Relaxed structures: I41/amd Sn(110) on P-3m1 Ta2C(0001)

4 cells of Sn(110) on 6 of Ta2C(0001), with [001] along [11-20]; the film is strained by −2.3% and −2.6% in the plane and +2.1% along its normal. The learned potential PET-MAD placed the film on the substrate, for up to three pairs of terminations. DFT then relaxed up to 6 Å on each side of the interface, with the rest of the substrate held and the rest of the film rigid, and the same atoms of each slab alone.

The interface (C18Sn24Ta36), relaxed in r2SCAN+rVV10:
78
Lattice="3.1026 0 0 0 16.1217 0 0 0 38.4" pbc="T T F"
Ta 1.552 0.9 6.579
Ta 0.001 3.587 6.579
Ta 1.552 6.274 6.579
Ta 0.001 8.961 6.579
Ta 1.552 11.648 6.579
Ta 0.001 14.335 6.579
C 0.005 0.004 7.846
C 1.556 2.691 7.846
C 0.005 5.378 7.846
C 1.556 8.065 7.846
C 0.005 10.752 7.846
C 1.556 13.439 7.846
Ta 0.005 1.795 9.091
Ta 1.556 4.482 9.091
Ta 0.005 7.169 9.091
Ta 1.556 9.856 9.091
Ta 0.005 12.543 9.091
Ta 1.556 15.23 9.091
Ta 1.551 0.896 11.507
Ta 0 3.583 11.507
Ta 1.551 6.269 11.507
Ta 0 8.957 11.507
Ta 1.551 11.643 11.507
Ta 0 14.33 11.507
C 0 0 12.759
C 1.551 2.687 12.759
C 0 5.374 12.759
C 1.551 8.061 12.759
C 0 10.748 12.759
C 1.551 13.435 12.759
Ta 0 1.791 14.011
Ta 1.551 4.478 14.011
Ta 0 7.165 14.011
Ta 1.551 9.852 14.011
Ta 0 12.539 14.011
Ta 1.551 15.226 14.011
Ta 1.565 0.884 16.448
Ta 3.093 8.941 16.448
Ta 0.007 3.562 16.467
Ta 1.545 6.243 16.458
Ta 1.548 11.622 16.465
Ta 0.008 14.307 16.454
C 1.562 2.669 17.726
C 3.101 5.362 17.702
C 1.536 8.045 17.672
C 3.096 10.73 17.724
C 1.556 13.421 17.694
C 0.017 16.109 17.672
Ta 0.017 1.75 18.94
Ta 1.555 4.472 18.947
Ta 3.079 7.168 18.94
Ta 1.539 9.81 18.94
Ta 0.003 12.537 18.943
Ta 1.574 15.223 18.933
Sn 0.004 3.772 21.28
Sn 1.488 7.688 21.305
Sn 1.562 11.776 21.263
Sn 0.06 15.817 21.286
Sn 2.992 1.741 23.416
Sn 1.669 9.739 23.396
Sn 0.713 5.74 23.523
Sn 0.614 13.788 23.528
Sn 1.269 3.728 25.647
Sn 2.886 7.715 25.62
Sn 1.236 11.773 25.648
Sn 3.087 15.762 25.671
Sn 0.629 1.671 27.719
Sn 2.18 5.701 27.719
Sn 0.629 9.731 27.719
Sn 2.18 13.762 27.719
Sn 2.953 3.686 29.886
Sn 1.402 7.716 29.886
Sn 2.953 11.747 29.886
Sn 1.402 15.777 29.886
Sn 2.186 1.668 31.933
Sn 0.635 5.698 31.933
Sn 2.186 9.729 31.933
Sn 0.635 13.759 31.933

The strained slab of I41/amd Sn(110) alone (Sn24), relaxed in r2SCAN+rVV10:
24
Lattice="3.1026 0 0 0 16.1217 0 0 0 24" pbc="T T F"
Sn 0.471 3.272 6.759
Sn 2.019 7.305 6.754
Sn 0.467 11.331 6.754
Sn 2.022 15.361 6.757
Sn 2.11 1.408 8.784
Sn 0.558 5.442 8.783
Sn 2.105 9.471 8.783
Sn 0.561 13.498 8.782
Sn 1.899 3.492 10.934
Sn 0.347 7.524 10.935
Sn 1.893 11.552 10.935
Sn 0.347 15.581 10.934
Sn 0.652 1.594 13.028
Sn 2.203 5.625 13.028
Sn 0.652 9.655 13.028
Sn 2.203 13.685 13.028
Sn 2.977 3.61 15.195
Sn 1.425 7.64 15.195
Sn 2.977 11.671 15.195
Sn 1.425 15.701 15.195
Sn 2.209 1.592 17.241
Sn 0.658 5.622 17.241
Sn 2.209 9.652 17.241
Sn 0.658 13.683 17.241
